Relaxed surfaces of Hf5PdSb3 (P63/mcm)

Miller indices refer to the conventional cell with roughly a = 8.6 Å, c = 5.8 Å. A slab's termination, or an adsorbate's site, needn't be the most stable one. Unless it was free, the lattice is the bulk crystal's, which may come from another functional.

A (10-10) slab (20 Hf, 4 Pd and 12 Sb atoms), relaxed in r2SCAN:
36
Lattice="5.7368 0 0 0 8.6209 0 0 0 28.1939" pbc="T T F"
Sb 1.434 2.528 7.373
Sb 4.303 6.093 7.373
Hf 0 0 8.077
Hf 2.868 0 8.077
Hf 4.303 3.088 8.263
Hf 1.434 5.533 8.263
Pd 0 4.31 10.195
Pd 2.868 4.31 10.195
Sb 4.303 1.048 10.433
Hf 1.434 1.953 10.417
Hf 4.303 6.667 10.417
Sb 1.434 7.573 10.433
Hf 4.303 3.224 12.381
Hf 1.434 5.397 12.381
Hf 0 0 12.88
Hf 2.868 0 12.88
Sb 1.434 2.625 13.265
Sb 4.303 5.996 13.265
Sb 4.303 1.685 14.928
Sb 1.434 6.936 14.928
Hf 0 4.31 15.314
Hf 2.868 4.31 15.314
Hf 1.434 1.086 15.813
Hf 4.303 7.534 15.813
Hf 4.303 2.357 17.776
Sb 1.434 3.262 17.761
Sb 4.303 5.359 17.761
Hf 1.434 6.264 17.776
Pd 0 0 17.999
Pd 2.868 0 17.999
Hf 1.434 1.222 19.931
Hf 4.303 7.399 19.931
Hf 0 4.31 20.117
Hf 2.868 4.31 20.117
Sb 4.303 1.782 20.821
Sb 1.434 6.839 20.821

A (11-22) slab (50 Hf, 10 Pd and 30 Sb atoms), relaxed in r2SCAN with the first 24 atoms held:
90
Lattice="10.3553 0 0 0 14.9319 0 0 0 25.8282" pbc="T T F"
Hf 1.362 5.432 11.069
Hf 1.362 9.5 11.069
Sb 6.397 7.466 11.164
Sb 9.904 0 12.276
Hf 4.584 2.034 12.371
Hf 4.584 12.898 12.371
Sb 9.363 4.602 12.636
Sb 9.363 10.33 12.636
Hf 3.929 7.466 12.807
Pd 6.356 0 12.914
Hf 1.179 2.489 12.914
Hf 6.356 4.977 12.914
Pd 1.179 7.466 12.914
Hf 6.356 9.955 12.914
Hf 1.179 12.443 12.914
Hf 8.784 7.466 13.021
Sb 3.35 4.602 13.192
Sb 3.35 10.33 13.192
Hf 8.129 2.034 13.457
Hf 8.129 12.898 13.457
Sb 2.809 0 13.552
Sb 6.316 7.466 14.664
Hf 0.996 5.432 14.759
Hf 0.996 9.5 14.759
Sb 6.389 0 7.493
Sb 6.037 4.682 7.694
Sb 6.037 10.25 7.694
Pd 3.517 0 7.886
Hf 1.576 1.89 7.936
Hf 1.576 13.042 7.936
Pd 8.333 7.466 8.009
Sb 0.094 4.5 8.129
Sb 0.094 10.432 8.129
Hf 8.082 2.453 8.205
Hf 3.065 4.836 8.226
Hf 3.065 10.095 8.226
Hf 8.082 12.479 8.205
Hf 0.714 7.466 8.389
Hf 5.671 7.466 8.415
Sb 9.813 0 8.489
Hf 4.829 2.209 8.846
Hf 4.829 12.723 8.846
Hf 8.19 5.434 9.82
Sb 3.159 7.466 9.814
Hf 8.19 9.498 9.82
Hf 1.967 0 10.443
Hf 7.529 0 10.431
Sb 2.566 2.898 10.422
Sb 2.566 12.034 10.422
Pd 4.793 0 10.464
Hf 9.905 2.451 10.468
Hf 4.75 5.006 10.521
Hf 4.75 9.926 10.521
Hf 9.905 12.481 10.468
Pd 9.861 7.466 10.582
Sb 6.936 2.897 10.829
Sb 6.936 12.034 10.829
Sb 5.777 2.897 14.999
Sb 5.777 12.034 14.999
Pd 2.852 7.466 15.246
Hf 7.963 5.006 15.307
Hf 7.963 9.926 15.307
Hf 0.391 0 15.385
Hf 5.184 0 15.397
Pd 7.92 0 15.364
Hf 2.807 2.451 15.36
Sb 10.147 2.898 15.406
Sb 10.147 12.034 15.406
Hf 2.807 12.481 15.36
Hf 4.523 5.434 16.008
Sb 9.553 7.466 16.014
Hf 4.523 9.498 16.008
Hf 7.884 2.209 16.983
Hf 7.884 12.723 16.983
Sb 2.899 0 17.339
Hf 1.643 7.466 17.439
Hf 7.042 7.466 17.414
Hf 4.631 2.453 17.623
Hf 9.648 4.836 17.602
Hf 9.648 10.095 17.602
Hf 4.631 12.479 17.623
Sb 2.264 4.5 17.699
Sb 2.264 10.432 17.699
Pd 4.38 7.466 17.819
Pd 9.196 0 17.942
Hf 0.782 1.89 17.892
Hf 0.782 13.042 17.892
Sb 6.676 4.682 18.134
Sb 6.676 10.25 18.134
Sb 6.324 0 18.335

A (21-31) slab (50 Hf, 10 Pd and 30 Sb atoms), relaxed in r2SCAN with the first 28 atoms held:
90
Lattice="10.3553 0 0 2.7679 14.082 0 0 0 27.3223" pbc="T T F"
Hf 3.361 1.407 11.707
Hf 6.767 0.705 11.804
Sb 8.315 5.533 11.888
Pd 4.767 6.074 12.226
Sb 11.575 6.615 12.564
Hf 2.768 11.443 12.648
Hf 6.173 10.741 12.745
Hf 8.356 2.73 13.07
Sb 1.007 2.295 13.241
Hf 9.718 11.663 13.321
Hf 9.106 8.008 13.435
Sb 7.363 13.431 13.448
Sb 5.349 2.767 13.536
Pd 6.356 8.099 13.492
Hf 3.606 8.19 13.549
Hf 2.995 4.535 13.662
Sb 11.706 13.903 13.743
Hf 4.357 13.468 13.914
Hf 6.54 5.457 14.239
Hf 9.945 4.755 14.336
Sb 11.493 9.583 14.42
Pd 7.945 10.124 14.758
Sb 4.398 10.665 15.096
Hf 3.178 1.411 15.18
Hf 6.584 0.709 15.277
Hf 11.534 6.78 15.602
Sb 4.185 6.345 15.773
Hf 10.128 1.63 15.854
Sb 8.183 12.352 7.453
Hf 6.782 3.049 7.801
Hf 9.913 2.537 7.987
Sb 7.846 8.268 8.02
Pd 13.065 13.86 8.085
Sb 11.141 5.273 8.212
Hf 4.744 8.481 8.238
Sb 5.24 5.57 8.337
Sb 1.825 8.912 8.262
Hf 5.638 13.434 8.34
Hf 7.649 0.137 8.605
Hf 3.061 3.542 8.68
Hf 9.83 10.453 8.713
Hf 8.229 5.306 8.889
Hf 3.119 11.496 9.196
Sb 5.026 1.381 9.319
Pd 1.68 1.493 9.277
Hf 6.337 10.639 9.334
Hf 9.976 7.341 10.047
Hf 2.922 6.7 10.053
Sb 8.309 2.582 10.203
Hf 7.956 12.674 10.55
Hf 6.482 7.485 10.65
Sb 10.984 12.274 10.701
Hf 5.875 3.998 10.87
Hf 10.798 4.017 10.931
Hf 10.166 0.474 10.986
Sb 4.199 9.35 10.963
Pd 3.184 4.2 11.081
Sb 4.984 12.815 11.066
Sb 8.515 9.771 11.221
Hf 11.563 9.361 11.317
Sb 7.752 3.382 15.923
Pd 9.463 12.021 15.895
Sb 8.546 6.803 16.039
Hf 12.238 12.16 16.038
Hf 6.789 12.233 16.105
Sb 1.737 3.882 16.225
Hf 6.23 8.667 16.298
Hf 4.763 3.497 16.458
Sb 4.346 13.63 16.792
Hf 2.737 8.822 16.92
Hf 9.779 9.512 16.894
Pd 8.435 0.595 17.65
Sb 4.837 0.737 17.668
Hf 6.413 5.52 17.674
Hf 9.71 4.627 17.846
Hf 4.476 10.872 18.087
Hf 2.853 5.655 18.298
Hf 9.667 12.736 18.268
Hf 2.182 2.089 18.431
Hf 7.071 2.628 18.598
Sb 7.483 10.679 18.628
Sb 10.887 7.309 18.654
Hf 7.945 7.761 18.715
Sb 11.892 10.898 18.746
Sb 4.869 7.901 18.941
Hf 2.801 13.568 19.069
Pd 9.881 2.233 19.178
Hf 5.885 13.147 19.197
Sb 4.598 3.799 19.543
Pd 1.213 4.23 19.847

A (10-11) slab (60 Hf, 12 Pd and 36 Sb atoms), relaxed in r2SCAN:
108
Lattice="10.3553 0 0 3.1782 15.6771 0 0 0 28.6469" pbc="T T F"
Pd 3.313 15.65 7.435
Sb 6.743 0.126 7.931
Hf 11.977 13.737 7.936
Hf 5.039 5.918 8.038
Sb 3.028 8.032 8.028
Hf 1.298 5.644 8.429
Hf 8.158 13.376 8.386
Sb 6.089 11.163 8.537
Sb 9.617 3.453 8.562
Sb 10.442 11.352 8.846
Hf 8.358 6.23 8.934
Pd 8.16 8.998 8.937
Hf 4.854 13.94 8.867
Hf 6.657 3.179 8.973
Sb 3.628 3.485 8.99
Hf 3.117 10.991 8.973
Pd 1.75 0.994 9.406
Hf 4.382 0.478 9.716
Hf 9.262 0.73 9.762
Hf 5.582 8.509 9.787
Hf 10.84 8.482 9.77
Hf 3.084 6.18 10.524
Hf 9.911 13.971 10.501
Sb 6.113 5.748 10.594
Sb 12.931 13.592 10.553
Hf 1.31 3.271 10.895
Hf 8.254 10.898 10.858
Sb 6.948 13.629 11.025
Sb 10.47 5.947 11.07
Sb 6.75 1.234 11.349
Hf 8.277 3.822 11.307
Hf 4.721 11.628 11.304
Sb 3.1 9.094 11.396
Hf 11.658 11.373 11.821
Pd 3.1 1.43 11.875
Hf 4.922 3.496 11.942
Hf 8.132 7.316 12.057
Hf 4.57 15.053 12.095
Pd 10.04 9.314 12.259
Sb 9.98 1.652 12.64
Sb 6.386 9.515 12.664
Hf 4.696 6.938 12.839
Hf 11.489 14.769 12.81
Sb 2.578 4.817 13.144
Hf 8.142 15.322 13.142
Sb 9.386 12.625 13.194
Hf 11.752 7.529 13.278
Hf 9.911 4.532 13.584
Hf 6.334 12.371 13.595
Sb 6.957 5.016 13.746
Sb 3.337 12.82 13.736
Hf 7.5 2.132 14.135
Pd 4.66 2.067 14.206
Hf 3.932 9.955 14.248
Hf 2.015 2.248 14.399
Pd 11.642 10.137 14.441
Hf 8.801 10.071 14.512
Sb 9.345 7.187 14.901
Sb 5.788 15.061 14.91
Hf 6.39 7.671 15.063
Hf 13.146 15.509 15.051
Hf 4.55 4.674 15.368
Sb 3.368 7.386 15.503
Hf 11.337 12.558 15.504
Sb 10.094 15.256 15.453
Hf 1.25 5.265 15.808
Hf 7.99 13.112 15.836
Sb 9.915 2.689 15.983
Sb 6.322 10.551 16.007
Pd 6.261 2.889 16.388
Hf 8.169 4.888 16.59
Hf 4.554 12.827 16.552
Hf 11.379 8.708 16.704
Hf 4.643 0.831 16.825
Pd 2.846 10.774 16.772
Hf 1.225 0.575 17.343
Sb 2.846 3.11 17.251
Hf 8.024 8.382 17.34
Sb 9.551 10.969 17.298
Sb 5.831 6.257 17.577
Sb 12.531 14.251 17.622
Hf 8.048 1.306 17.789
Hf 4.636 8.933 17.752
Hf 2.862 6.024 18.123
Sb 10.188 6.455 18.053
Hf 9.569 13.909 18.146
Sb 6.549 14.289 18.094
Hf 5.461 3.722 18.877
Hf 10.719 3.694 18.86
Hf 7.039 11.474 18.884
Hf 11.919 11.725 18.931
Pd 4.196 11.21 19.241
Hf 2.829 1.212 19.674
Pd 8.141 3.205 19.709
Hf 7.944 5.974 19.713
Sb 2.318 8.719 19.657
Hf 9.645 9.024 19.674
Sb 5.859 0.852 19.801
Hf 4.27 13.94 19.78
Sb 10.212 1.041 20.11
Sb 6.684 8.751 20.085
Hf 4.648 6.559 20.218
Hf 11.321 14.505 20.261
Sb 2.918 4.171 20.619
Hf 11.262 6.286 20.609
Sb 9.559 12.078 20.715
Hf 7.503 14.144 20.711
Pd 5.811 12.231 21.212

A (11-21) slab (30 Hf, 6 Pd and 18 Sb atoms), relaxed in r2SCAN with the first 24 atoms held:
54
Lattice="10.3553 0 0 -0.4103 10.3471 0 0 0 24.9372" pbc="T T F"
Sb 7.774 1.447 10.545
Sb 1.138 7.825 10.545
Sb 1.761 1.832 10.946
Hf 4.767 1.369 11.005
Hf 1.179 4.818 11.005
Pd 7.945 8.267 11.005
Sb 4.185 4.355 11.065
Sb 8.528 4.739 11.466
Sb 4.398 8.709 11.466
Hf 6.173 6.423 12.022
Hf 9.762 2.318 12.651
Hf 6.356 3.022 12.728
Hf 2.768 6.471 12.728
Hf 1.929 9.846 12.651
Pd 9.535 9.92 12.728
Hf 9.718 7.175 12.806
Hf 6.785 9.994 12.806
Hf 2.951 3.07 13.435
Sb 4.726 0.785 13.991
Sb 0.597 4.754 13.991
Sb 4.939 5.139 14.392
Pd 1.179 1.226 14.452
Hf 7.945 4.675 14.452
Hf 4.357 8.125 14.452
Sb 1.04 1.082 7.452
Sb 8.207 8.539 7.481
Pd 4.777 4.97 7.563
Hf 8.373 1.056 7.76
Hf 0.723 8.408 7.76
Sb 5.329 1.447 7.925
Sb 1.235 5.382 7.925
Hf 3.067 3.191 8.616
Pd 6.504 6.767 8.901
Hf 9.922 3.136 9.256
Hf 9.198 6.456 9.338
Hf 6.086 9.447 9.338
Hf 2.741 10.039 9.256
Hf 6.505 3.959 9.358
Hf 3.698 6.656 9.358
Hf 9.734 10.128 9.943
Sb 7.381 7.679 14.666
Sb 7.939 1.709 15.025
Sb 1.393 8.001 15.025
Hf 9.351 9.729 15.242
Hf 5.305 2.825 16.085
Hf 2.612 5.413 16.085
Hf 9.62 6.26 16.141
Hf 5.874 9.86 16.141
Hf 3.196 0.056 16.195
Hf -0.071 3.196 16.195
Pd 2.617 2.723 16.327
Hf 5.997 6.239 16.742
Sb 7.874 4.292 17.549
Sb 3.976 8.038 17.549

A (10-11) slab (30 Hf, 6 Pd and 18 Sb atoms), relaxed in r2SCAN with the first 21 atoms held:
54
Lattice="8.6209 0 0 4.3105 9.4155 0 0 0 28.5448" pbc="T T F"
Hf 7.447 5.982 11.947
Pd 8.621 3.495 12.049
Hf 1.174 1.009 12.151
Sb 6.967 0.351 12.657
Hf 4.31 7.216 12.807
Hf 2.349 4.369 13.186
Sb 5.314 4.369 13.186
Hf 4.31 1.522 13.565
Sb 6.967 8.388 13.716
Hf 9.795 7.73 14.221
Pd 8.621 5.243 14.323
Hf 7.447 2.756 14.426
Sb 1.654 2.098 14.931
Hf 4.31 8.964 15.082
Sb 3.307 6.117 15.461
Hf 6.272 6.117 15.461
Hf 4.31 3.27 15.84
Sb 5.964 0.72 15.99
Hf 3.136 0.062 16.496
Pd 8.621 6.991 16.598
Hf 9.795 4.504 16.7
Pd 0.065 0.045 7.437
Sb 11.298 6.186 7.97
Hf 5.43 7.137 7.952
Hf 4.117 3.586 8.416
Sb 5.251 0.799 8.571
Hf 2.212 0.806 8.872
Sb 6.993 4.783 8.956
Hf 8.572 7.403 8.983
Pd 8.379 2.056 9.331
Hf 9.936 4.208 9.766
Hf 11.839 8.73 9.795
Hf 4.332 5.429 10.521
Sb 5.975 8.002 10.555
Hf 6.27 2.599 10.936
Sb 3.333 2.597 11.029
Hf 8.63 9.148 11.312
Sb 10.297 6.665 11.402
Hf 8.622 1.33 17.349
Sb 6.953 3.826 17.262
Sb 5.283 7.877 17.616
Hf 10.95 7.869 17.723
Sb 2.653 2.488 18.088
Hf 4.291 5.061 18.131
Hf 5.386 1.784 18.857
Hf 7.342 6.312 18.911
Pd 8.888 8.567 19.39
Hf 2.091 0.256 19.726
Hf 8.719 3.04 19.686
Sb 10.256 5.67 19.675
Sb 7.629 0.24 20.066
Hf 4.529 6.885 20.241
Hf 3.22 3.367 20.648
Sb 5.968 4.267 20.667

A (0001) slab (40 Hf, 8 Pd and 24 Sb atoms), relaxed in r2SCAN:
72
Lattice="8.6209 0 0 0 14.9319 0 0 0 26.4736" pbc="T T F"
Hf 4.294 2.497 7.717
Pd 4.3 7.465 7.734
Hf 0.022 9.947 7.717
Sb 1.587 2.919 8.672
Sb 6.077 4.562 8.683
Sb 0.949 7.386 8.705
Sb 5.948 10.434 8.677
Sb 1.724 12.1 8.67
Sb 5.275 14.86 8.652
Hf 3.243 5.373 9.107
Hf 6.624 7.553 9.129
Hf 3.059 9.452 9.108
Hf 2.321 0.09 9.157
Hf 7.4 1.941 9.182
Hf 7.531 12.917 9.181
Hf 0 4.969 10.232
Hf 4.313 12.45 10.218
Pd 0.024 0.002 10.43
Hf 4.314 2.474 10.401
Pd 4.285 7.463 10.416
Hf 8.618 9.968 10.405
Hf 5.513 5.398 11.746
Hf 6.244 14.926 11.747
Hf 1.208 2.062 11.768
Sb 2.633 4.614 11.835
Hf 1.927 7.486 11.793
Hf 5.498 9.519 11.766
Sb 2.675 10.365 11.825
Hf 1.166 12.868 11.789
Sb 3.325 14.893 11.835
Sb 6.99 2.88 11.862
Sb 7.625 7.444 11.85
Sb 6.929 12.064 11.852
Hf 4.305 2.483 13.236
Hf 0.005 4.983 13.238
Pd 4.313 7.448 13.205
Hf 0.004 9.96 13.24
Hf 4.306 12.438 13.233
Pd 8.619 0.018 13.269
Sb 5.306 0.022 14.623
Sb 1.677 2.852 14.639
Sb 5.941 4.586 14.612
Sb 0.985 7.504 14.639
Sb 6.003 10.334 14.622
Sb 1.635 12.033 14.648
Hf 7.418 2.068 14.728
Hf 3.103 5.404 14.706
Hf 6.687 7.472 14.727
Hf 3.144 9.53 14.684
Hf 7.433 12.879 14.707
Hf 2.383 14.911 14.681
Pd 4.286 7.464 16.044
Pd 0.025 0.003 16.057
Hf 8.617 4.992 16.073
Hf 4.313 12.43 16.068
Hf 4.311 2.497 16.242
Hf 8.618 9.948 16.256
Hf 5.532 5.525 17.292
Hf 1.99 7.375 17.316
Hf 5.401 9.481 17.292
Hf 6.308 14.845 17.344
Hf 1.067 2.093 17.367
Hf 1.251 12.946 17.366
Sb 3.362 0.08 17.768
Sb 6.854 2.904 17.791
Sb 2.723 4.547 17.802
Sb 7.657 7.538 17.822
Sb 2.587 10.298 17.803
Sb 6.983 11.963 17.797
Pd 0.01 0.001 18.74
Hf 0.017 4.969 18.757
Hf 4.289 12.451 18.756
